Relaxed structures: LaScNi2Sn2

The amount of As in LaScNi2Sn2 was varied, by putting it in place of one Sn atom in cells of 24 and 12 atoms. In each cell the atoms and the lattice relaxed.

LaScNi2Sn2 (P-3m1), relaxed in PBEsol (our DFT code):
{"group": "P-3m1", "cell": {"a": 4.414, "c": 7.219}, "sites": [["La", "1a", 0, 0, 0], ["Ni", "2d", "1/3", "2/3", 0.6709], ["Sc", "1b", 0, 0, 0.5], ["Sn", "2d", "1/3", "2/3", 0.2884]]}

LaScNi2Sn2 (P-3m1), relaxed in GAM (VASP):
{"group": "P-3m1", "cell": {"a": 4.56, "c": 7.151}, "sites": [["La", "1a", 0, 0, 0], ["Ni", "2d", "1/3", "2/3", 0.6745], ["Sc", "1b", 0, 0, 0.5], ["Sn", "2d", "1/3", "2/3", 0.2865]]}

LaScNi2Sn2 (P-3m1), relaxed in HSE06 (our DFT code):
{"group": "P-3m1", "cell": {"a": 4.447, "c": 7.311}, "sites": [["La", "1a", 0, 0, 0], ["Ni", "2d", "1/3", "2/3", 0.6693], ["Sc", "1b", 0, 0, 0.5], ["Sn", "2d", "1/3", "2/3", 0.2915]]}

LaScNi2Sn2 (P-3m1), relaxed in optB88-vdW (SIESTA):
{"group": "P-3m1", "cell": {"a": 4.474, "c": 7.348}, "sites": [["La", "1a", 0, 0, 0], ["Ni", "2d", "1/3", "2/3", 0.6667], ["Sc", "1b", 0, 0, 0.5], ["Sn", "2d", "1/3", "2/3", 0.2832]]}

As substituting for Sn in LaScNi2Sn2 (P-3m1), 12.5% As, relaxed in r2SCAN (our DFT code):
24
Lattice="-4.4039 0.0009 7.3329 4.4039 0.0009 7.3329 4.4039 7.6296 0.0009" pbc="T T T"
Ni 0.005 2.538 2.461
Sc 2.202 3.806 3.661
Sc 4.462 7.604 3.676
Ni 2.202 1.17 4.927
Ni 4.489 5.136 4.956
Sn 0.003 2.539 5.207
Sn 4.401 2.539 5.207
Sn 2.202 6.361 5.202
As 6.606 6.361 5.191
La 2.202 3.829 7.349
La 6.606 3.909 7.277
La 4.483 7.579 7.289
La 8.729 7.579 7.289
Sn -2.202 1.283 9.373
Sn -0.007 5.08 9.442
Sn 4.411 5.08 9.442
Sn 2.202 1.28 9.476
Ni -0.005 2.539 9.794
Ni 2.202 6.365 9.829
Ni 6.606 6.366 9.78
Sc 2.202 3.877 11.027
Sc 4.346 7.605 11.009
Ni 2.202 1.273 12.183
Ni 4.319 5.137 12.288

As substituting for Sn in LaScNi2Sn2 (P-3m1), 12.5% As, relaxed in PBEsol (our DFT code):
24
Lattice="-4.3768 0.0003 7.2016 4.3768 0.0003 7.2016 4.3768 7.5796 0.0003" pbc="T T T"
Ni 0.008 2.522 2.383
Sc 2.188 3.777 3.588
Sc 4.427 7.56 3.61
Ni 2.188 1.157 4.85
Ni -2.188 1.263 4.812
Ni 4.466 5.106 4.885
Sn 0.007 2.526 5.125
Sn 4.37 2.526 5.125
Sn 2.188 6.313 5.122
As 6.565 6.319 5.095
La 6.565 3.889 7.145
La 2.188 3.798 7.219
La 4.466 7.528 7.154
La 8.665 7.528 7.154
Sn -2.188 1.268 9.178
Sn 2.188 1.272 9.304
Sn -0.003 5.048 9.266
Sn 4.38 5.048 9.266
Ni -0.008 2.522 9.585
Ni 6.565 6.321 9.577
Ni 2.188 6.323 9.672
Sc 2.188 3.841 10.833
Sc 4.327 7.561 10.812
Ni 4.287 5.107 12.086

As substituting for Sn in LaScNi2Sn2 (P-3m1), 12.5% As, relaxed in GAM (VASP):
24
Lattice="-4.5206 -0.0012 7.1367 4.5206 -0.0012 7.1367 4.5206 7.8203 -0.0013" pbc="T T T"
Sc 2.26 3.895 3.553
Sc 4.566 7.801 3.576
Ni 2.26 1.198 4.731
Ni -2.26 1.299 4.845
Ni 4.613 5.272 4.812
Sn 0.004 2.608 5.093
Sn 4.517 2.608 5.093
Sn 2.26 6.511 5.114
As 6.781 6.519 5.083
La 6.781 4.01 7.087
La 4.63 7.777 7.097
La 8.931 7.777 7.097
La 2.26 3.893 7.161
Sn -2.26 1.297 9.047
Sn 2.26 1.313 9.246
Sn 0.005 5.206 9.17
Sn 4.516 5.206 9.17
Ni -0.012 2.598 9.458
Ni 4.532 2.598 9.458
Ni 6.781 6.516 9.493
Ni 2.26 6.524 9.619
Sc 2.26 3.958 10.736
Sc 4.475 7.8 10.713
Ni 4.428 5.27 11.949

As substituting for Sn in LaScNi2Sn2 (P-3m1), 12.5% As, relaxed in HSE06 (our DFT code):
24
Lattice="-4.4072 0.0007 7.2931 4.4072 0.0007 7.2931 4.4072 7.6368 0.0007" pbc="T T T"
Ni 0.006 2.542 2.428
Sc 2.204 3.81 3.642
Sc 4.474 7.606 3.657
Ni 2.204 1.171 4.911
Ni -2.204 1.273 4.861
Ni 4.491 5.141 4.934
Sn 0.002 2.54 5.163
Sn 4.405 2.54 5.163
Sn 2.204 6.37 5.162
As 6.611 6.366 5.156
La 6.611 3.91 7.231
La 2.204 3.832 7.312
La 4.489 7.587 7.252
La 8.733 7.587 7.252
Sn -2.204 1.287 9.326
Sn -0.01 5.084 9.395
Sn 4.417 5.084 9.395
Sn 2.204 1.281 9.456
Ni -0.006 2.542 9.721
Ni 6.611 6.371 9.716
Ni 2.204 6.37 9.765
Sc 2.204 3.889 10.967
Sc 4.34 7.607 10.95
Ni 4.323 5.142 12.227

As substituting for Sn in LaScNi2Sn2 (P-3m1), 12.5% As, relaxed in optB88-vdW (SIESTA):
24
Lattice="-4.4359 0.0004 7.3381 4.4359 0.0004 7.3381 4.4359 7.6831 0.0004" pbc="T T T"
Ni 0.007 2.554 2.48
Ni 2.218 6.408 2.461
Sc 2.218 3.83 3.665
Sc 4.498 7.658 3.674
Ni 2.218 1.181 4.918
Ni 4.52 5.172 4.962
As 6.654 6.406 5.237
Sn 0.004 2.558 5.265
Sn 4.432 2.558 5.265
Sn 2.218 6.405 5.252
La 6.654 3.946 7.282
La 4.52 7.626 7.293
La 8.788 7.626 7.293
La 2.218 3.856 7.356
Sn -2.218 1.293 9.322
Sn 2.218 1.288 9.432
Sn -0.007 5.113 9.409
Sn 4.443 5.113 9.409
Ni -0.007 2.554 9.818
Ni 2.218 6.412 9.806
Sc 2.218 3.904 11.037
Sc 4.374 7.659 11.012
Ni 2.218 1.283 12.172
Ni 4.351 5.172 12.3

As substituting for Sn in LaScNi2Sn2 (P-3m1), 25% As, relaxed in r2SCAN (our DFT code):
12
Lattice="2.1833 -3.7817 0 2.1833 3.7817 0 0 0 14.6558" pbc="T T T"
La 0 0 0.011
Sn 2.183 1.261 2.104
Ni 2.183 -1.261 2.667
Sc 0 0 3.743
Ni 2.183 1.261 5.006
As 2.183 -1.261 5.206
La 0 0 7.217
Sn 2.183 1.261 9.349
Ni 2.183 -1.261 9.715
Sc 0 0 10.932
Ni 2.183 1.261 12.144
Sn 2.183 -1.261 12.512

As substituting for Sn in LaScNi2Sn2 (P-3m1), 25% As, relaxed in PBEsol (our DFT code):
12
Lattice="2.169 -3.7568 0 2.169 3.7568 0 0 0 14.3993" pbc="T T T"
La 0 0 0.01
Sn 2.169 1.252 2.057
Ni 2.169 -1.252 2.603
Sc 0 0 3.681
Ni 2.169 1.252 4.934
As 2.169 -1.252 5.122
La 0 0 7.084
Sn 2.169 1.252 9.174
Ni 2.169 -1.252 9.528
Sc 0 0 10.741
Ni 2.169 1.252 11.954
Sn 2.169 -1.252 12.307

As substituting for Sn in LaScNi2Sn2 (P-3m1), 25% As, relaxed in GAM (VASP):
12
Lattice="2.2382 -3.8766 0 2.2382 3.8766 0 0 0 14.3102" pbc="T T T"
La 0 0 0.007
Sn 2.238 1.292 2.015
Ni 2.238 -1.292 2.587
Sc 0 0 3.659
Ni 2.238 1.292 4.795
As 2.238 -1.292 5.155
La 0 0 7.06
Sn 2.238 1.292 9.126
Ni 2.238 -1.292 9.481
Sc 0 0 10.683
Ni 2.238 1.292 11.891
Sn 2.238 -1.292 12.248

As substituting for Sn in LaScNi2Sn2 (P-3m1), 25% As, relaxed in HSE06 (our DFT code):
12
Lattice="2.185 -3.7846 0 2.185 3.7846 0 0 0 14.5703" pbc="T T T"
La 0 0 0.01
Sn 2.185 1.262 2.093
Ni 2.185 -1.262 2.645
Sc 0 0 3.719
Ni 2.185 1.262 4.989
As 2.185 -1.262 5.165
La 0 0 7.178
Sn 2.185 1.262 9.312
Ni 2.185 -1.262 9.636
Sc 0 0 10.869
Ni 2.185 1.262 12.095
Sn 2.185 -1.262 12.426

As substituting for Sn in LaScNi2Sn2 (P-3m1), 25% As, relaxed in optB88-vdW (SIESTA):
12
Lattice="2.199 -3.8089 0 2.199 3.8089 0 0 0 14.6849" pbc="T T T"
La 0 0 0.014
Sn 2.199 1.27 2.068
Ni 2.199 -1.27 2.665
Sc 0 0 3.747
Ni 2.199 1.27 5.024
As 2.199 -1.27 5.256
La 0 0 7.231
Sn 2.199 1.27 9.317
Ni 2.199 -1.27 9.757
Sc 0 0 10.954
Ni 2.199 1.27 12.142
Sn 2.199 -1.27 12.592
